Relaxed structures: R-3m YOF(0001) on R-3m NaYS2(10-11)

8 cells of YOF(0001) on 4 of NaYS2(10-11), with [1-210] along [1-210]; the film is strained by +4.6% and +1.5% in the plane and −2.5% along its normal. The learned potential PET-MAD placed the film on the substrate, for up to three pairs of terminations. DFT then relaxed up to 6 Å on each side of the interface, with the rest of the substrate held and the rest of the film rigid, and the same atoms of each slab alone.

The interface (48 F, 24 Na, 48 O, 48 S and 72 Y atoms), relaxed in r2SCAN+rVV10:
240
Lattice="-7.9174 0 0 3.9587 -13.3088 0 0 0 51.84" pbc="T T F"
Na -2.014 -9.903 6.804
Na -3.993 -3.248 6.804
S -0.034 -8.174 7.321
S -3.923 -8.098 7.282
S -2.013 -1.519 7.321
S -5.902 -1.443 7.282
Y 1.956 -6.791 8.305
Y -0.023 -0.136 8.305
Y -1.956 -6.692 8.352
Y -3.936 -0.038 8.352
S -2.006 -11.57 9.026
S -3.986 -4.915 9.026
S 2.008 -11.612 9.078
S 0.028 -4.957 9.078
Na -3.987 -9.632 9.824
Na 0.032 -9.644 9.839
Na -5.967 -2.978 9.824
Na -1.948 -2.989 9.839
S -1.99 -7.689 10.795
S 1.99 -7.699 10.789
S -3.97 -1.035 10.795
S 0.011 -1.044 10.789
Y -1.983 -12.606 11.601
Y 1.985 -12.616 11.598
Y -3.962 -5.951 11.601
Y 0.005 -5.961 11.598
S -3.959 -10.942 12.469
S 0 -10.942 12.469
S -5.938 -4.288 12.469
S -1.979 -4.288 12.469
Na -1.979 -9.009 13.292
Na 1.979 -9.009 13.292
Na -3.959 -2.355 13.292
Na 0 -2.355 13.292
S -3.959 -7.077 14.115
S 0 -7.077 14.115
S -5.938 -0.422 14.115
S -1.979 -0.422 14.115
Y -3.959 -12.042 14.981
Y 0 -12.042 14.981
Y -5.938 -5.388 14.981
Y -1.979 -5.388 14.981
S -1.979 -10.353 15.846
S 1.979 -10.353 15.846
S -3.959 -3.699 15.846
S 0 -3.699 15.846
Na -3.959 -8.421 16.669
Na 0 -8.421 16.669
Na -5.938 -1.766 16.669
Na -1.979 -1.766 16.669
S -3.959 -13.143 17.493
S 0 -13.143 17.493
S -5.938 -6.488 17.493
S -1.979 -6.488 17.493
Y -1.979 -11.454 18.358
Y 1.979 -11.454 18.358
Y -3.959 -4.799 18.358
Y 0 -4.799 18.358
S -3.959 -9.764 19.224
S 0 -9.764 19.224
S -5.938 -3.11 19.224
S -1.979 -3.11 19.224
Na -1.979 -7.832 20.047
Na 1.979 -7.832 20.047
Na -3.959 -1.177 20.047
Na 0 -1.177 20.047
S -1.979 -12.554 20.87
S 1.979 -12.554 20.87
S -3.959 -5.899 20.87
S 0 -5.899 20.87
Y -0.02 -10.858 21.724
Y -1.963 -4.208 21.727
Y -3.976 -10.882 21.762
Y -5.918 -4.227 21.766
S -2.008 -9.201 22.693
S 1.95 -9.229 22.701
S -3.927 -2.575 22.727
S 0.027 -2.547 22.668
Na -4.01 -7.305 23.416
Na 0.075 -7.301 23.448
Na -1.949 -0.653 23.413
Na -5.995 -0.643 23.432
S -0.08 -12.042 24.124
S -1.854 -5.381 24.133
S -4.053 -12.047 24.204
S -5.887 -5.385 24.217
Y -2.077 -10.458 25.171
Y 1.905 -10.431 25.206
Y -3.876 -3.857 25.205
Y 0.099 -3.7 25.187
Na -1.998 -6.952 26.22
Na -3.904 -0.279 26.222
S -0.104 -8.95 26.333
S -4.025 -8.938 26.334
S -5.787 -2.291 26.342
S -1.946 -2.278 26.341
F 1.357 -11.759 26.895
F -3.305 -5.179 26.886
F -2.334 -11.634 26.959
F 0.353 -4.834 27.009
F -0.821 -13.261 28.26
F 3.073 -13.237 28.311
F -5.037 -6.571 28.312
F -1.108 -6.611 28.25
Y -2.905 -12.276 28.956
Y 1.093 -12.226 29.041
Y -0.99 -8.781 29.039
Y -4.949 -8.725 29.006
Y -3.029 -5.568 29.044
Y 0.941 -5.619 28.956
Y -4.911 -2.103 29.046
Y -0.964 -2.098 28.999
O -0.895 -10.948 29.501
O 3.01 -10.91 29.473
O 0.95 -7.851 29.54
O -2.986 -7.84 29.549
O -4.952 -4.269 29.486
O -1.074 -4.28 29.499
O -6.866 -1.196 29.535
O -2.91 -1.188 29.561
O -2.925 -12.151 31.178
O 1.056 -12.155 31.241
O -3.003 -5.506 31.247
O 0.968 -5.495 31.172
O -4.952 -8.764 31.294
O -0.999 -8.783 31.308
O -4.918 -2.121 31.312
O -0.945 -2.117 31.292
Y -0.952 -11.023 31.739
Y 3.018 -11.003 31.732
Y -4.971 -4.361 31.742
Y -0.998 -4.356 31.732
Y -2.978 -7.723 31.802
Y 0.981 -7.715 31.795
Y -6.897 -1.058 31.793
Y -2.921 -1.072 31.805
F -0.966 -13.199 32.771
F 3.019 -13.204 32.776
F -2.964 -9.944 32.754
F 1.001 -9.928 32.753
F -4.977 -6.547 32.777
F -0.98 -6.548 32.77
F -6.911 -3.291 32.753
F -2.942 -3.275 32.754
F -0.975 -10.983 34.13
F 2.983 -10.983 34.13
F -2.954 -7.656 34.13
F 1.004 -7.656 34.13
F -4.934 -4.329 34.13
F -0.975 -4.329 34.13
F -6.913 -1.002 34.13
F -2.955 -1.002 34.13
Y -0.976 -13.201 35.13
Y 2.983 -13.201 35.13
Y -2.955 -9.873 35.13
Y 1.004 -9.873 35.13
Y -4.934 -6.546 35.13
Y -0.976 -6.546 35.13
Y -6.914 -3.219 35.13
Y -2.955 -3.219 35.13
O -2.955 -12.104 35.648
O 1.004 -12.104 35.648
O -4.934 -8.776 35.648
O -0.976 -8.776 35.648
O -2.955 -5.449 35.648
O 1.004 -5.449 35.648
O -4.934 -2.122 35.648
O -0.976 -2.122 35.648
O -0.975 -13.197 37.365
O 2.984 -13.197 37.365
O -2.954 -9.87 37.365
O 1.005 -9.87 37.365
O -4.933 -6.543 37.365
O -0.975 -6.543 37.365
O -6.913 -3.216 37.365
O -2.954 -3.216 37.365
Y -2.954 -12.1 37.883
Y 1.005 -12.1 37.883
Y -4.933 -8.773 37.883
Y -0.974 -8.773 37.883
Y -2.954 -5.445 37.883
Y 1.005 -5.445 37.883
Y -4.933 -2.118 37.883
Y -0.974 -2.118 37.883
F -0.975 -10.99 38.883
F 2.984 -10.99 38.883
F -2.954 -7.663 38.883
F 1.004 -7.663 38.883
F -4.934 -4.336 38.883
F -0.975 -4.336 38.883
F -6.913 -1.008 38.883
F -2.954 -1.008 38.883
F -2.955 -12.092 40.248
F 1.004 -12.092 40.248
F -4.934 -8.765 40.248
F -0.975 -8.765 40.248
F -2.955 -5.438 40.248
F 1.004 -5.438 40.248
F -4.934 -2.111 40.248
F -0.975 -2.111 40.248
Y -0.98 -10.967 41.261
Y 2.978 -10.967 41.261
Y -2.96 -7.64 41.261
Y 0.999 -7.64 41.261
Y -4.939 -4.312 41.261
Y -0.98 -4.312 41.261
Y -6.918 -0.985 41.261
Y -2.96 -0.985 41.261
O -0.977 -13.2 41.787
O 2.982 -13.2 41.787
O -2.956 -9.873 41.787
O 1.003 -9.873 41.787
O -4.935 -6.546 41.787
O -0.977 -6.546 41.787
O -6.915 -3.219 41.787
O -2.956 -3.219 41.787
O -0.975 -10.95 43.466
O 2.984 -10.95 43.466
O -2.954 -7.623 43.466
O 1.005 -7.623 43.466
O -4.933 -4.296 43.466
O -0.975 -4.296 43.466
O -6.913 -0.969 43.466
O -2.954 -0.969 43.466
Y -0.976 -13.188 44
Y 2.983 -13.188 44
Y -2.955 -9.861 44
Y 1.003 -9.861 44
Y -4.935 -6.534 44
Y -0.976 -6.534 44
Y -6.914 -3.207 44
Y -2.955 -3.207 44
F -2.952 -12.043 45
F 1.006 -12.043 45
F -4.932 -8.716 45
F -0.973 -8.716 45
F -2.952 -5.389 45
F 1.006 -5.389 45
F -4.932 -2.061 45
F -0.973 -2.061 45

The strained slab of R-3m YOF(0001) alone (48 F, 48 O and 48 Y atoms), relaxed in r2SCAN+rVV10:
144
Lattice="-7.9174 0 0 3.9587 -13.3088 0 0 0 30.24" pbc="T T F"
F -0.974 -13.282 6.64
F 2.984 -13.282 6.641
F -2.955 -9.954 6.641
F 1.004 -9.954 6.641
F -4.934 -6.628 6.641
F -0.975 -6.627 6.641
F -6.912 -3.3 6.642
F -2.954 -3.3 6.642
Y -2.957 -12.137 7.641
Y 1.002 -12.138 7.641
Y -4.935 -8.81 7.641
Y -0.976 -8.81 7.641
Y -2.955 -5.483 7.641
Y 1.003 -5.483 7.641
Y -4.936 -2.155 7.641
Y -0.977 -2.155 7.641
O -0.976 -11.048 8.169
O 2.982 -11.048 8.169
O -2.955 -7.72 8.168
O 1.003 -7.721 8.169
O -4.934 -4.393 8.168
O -0.975 -4.393 8.168
O -6.914 -1.066 8.169
O -2.955 -1.066 8.169
O -2.956 -12.124 9.848
O 1.003 -12.124 9.848
O -4.935 -8.797 9.848
O -0.976 -8.797 9.848
O -2.955 -5.47 9.848
O 1.003 -5.47 9.848
O -4.935 -2.143 9.848
O -0.976 -2.142 9.848
Y -0.977 -11.029 10.374
Y 2.982 -11.029 10.374
Y -2.956 -7.702 10.374
Y 1.003 -7.702 10.375
Y -4.934 -4.374 10.374
Y -0.976 -4.374 10.374
Y -6.914 -1.047 10.375
Y -2.956 -1.047 10.375
F -0.977 -13.232 11.377
F 2.982 -13.233 11.377
F -2.956 -9.905 11.377
F 1.003 -9.905 11.377
F -4.935 -6.578 11.377
F -0.976 -6.578 11.377
F -6.915 -3.251 11.377
F -2.956 -3.251 11.377
F -0.977 -10.983 12.751
F 2.982 -10.983 12.751
F -2.956 -7.656 12.751
F 1.002 -7.656 12.751
F -4.936 -4.329 12.751
F -0.977 -4.329 12.751
F -6.915 -1.002 12.751
F -2.956 -1.002 12.751
Y -0.977 -13.201 13.751
Y 2.981 -13.201 13.751
Y -2.957 -9.873 13.751
Y 1.002 -9.873 13.751
Y -4.936 -6.546 13.751
Y -0.977 -6.546 13.751
Y -6.915 -3.219 13.751
Y -2.957 -3.219 13.751
O -2.957 -12.104 14.269
O 1.002 -12.104 14.269
O -4.936 -8.776 14.269
O -0.977 -8.776 14.269
O -2.957 -5.449 14.269
O 1.002 -5.449 14.269
O -4.936 -2.122 14.269
O -0.977 -2.122 14.269
O -0.976 -13.197 15.986
O 2.982 -13.197 15.986
O -2.956 -9.87 15.986
O 1.003 -9.87 15.986
O -4.935 -6.543 15.986
O -0.976 -6.543 15.986
O -6.914 -3.216 15.986
O -2.956 -3.216 15.986
Y -2.955 -12.1 16.504
Y 1.003 -12.1 16.504
Y -4.935 -8.772 16.504
Y -0.976 -8.772 16.504
Y -2.955 -5.445 16.504
Y 1.003 -5.445 16.504
Y -4.935 -2.118 16.504
Y -0.976 -2.118 16.504
F -0.976 -10.99 17.504
F 2.982 -10.99 17.504
F -2.956 -7.663 17.504
F 1.003 -7.663 17.504
F -4.935 -4.335 17.504
F -0.976 -4.335 17.504
F -6.915 -1.008 17.504
F -2.956 -1.008 17.504
F -2.956 -12.092 18.869
F 1.002 -12.092 18.869
F -4.936 -8.765 18.869
F -0.977 -8.765 18.869
F -2.956 -5.438 18.869
F 1.002 -5.438 18.869
F -4.936 -2.111 18.869
F -0.977 -2.111 18.869
Y -0.982 -10.967 19.882
Y 2.977 -10.967 19.882
Y -2.962 -7.64 19.882
Y 0.997 -7.64 19.882
Y -4.941 -4.312 19.882
Y -0.982 -4.312 19.882
Y -6.92 -0.985 19.882
Y -2.962 -0.985 19.882
O -0.978 -13.2 20.408
O 2.98 -13.2 20.408
O -2.958 -9.873 20.408
O 1.001 -9.873 20.408
O -4.937 -6.546 20.408
O -0.978 -6.546 20.408
O -6.916 -3.219 20.408
O -2.958 -3.219 20.408
O -0.976 -10.95 22.087
O 2.982 -10.95 22.087
O -2.956 -7.623 22.087
O 1.003 -7.623 22.087
O -4.935 -4.296 22.087
O -0.976 -4.296 22.087
O -6.914 -0.969 22.087
O -2.956 -0.969 22.087
Y -0.978 -13.188 22.622
Y 2.981 -13.188 22.622
Y -2.957 -9.861 22.622
Y 1.002 -9.861 22.622
Y -4.936 -6.534 22.622
Y -0.978 -6.534 22.622
Y -6.916 -3.207 22.622
Y -2.957 -3.207 22.622
F -2.954 -12.043 23.621
F 1.005 -12.043 23.621
F -4.933 -8.716 23.621
F -0.975 -8.716 23.621
F -2.954 -5.389 23.621
F 1.005 -5.389 23.621
F -4.933 -2.061 23.621
F -0.975 -2.061 23.621
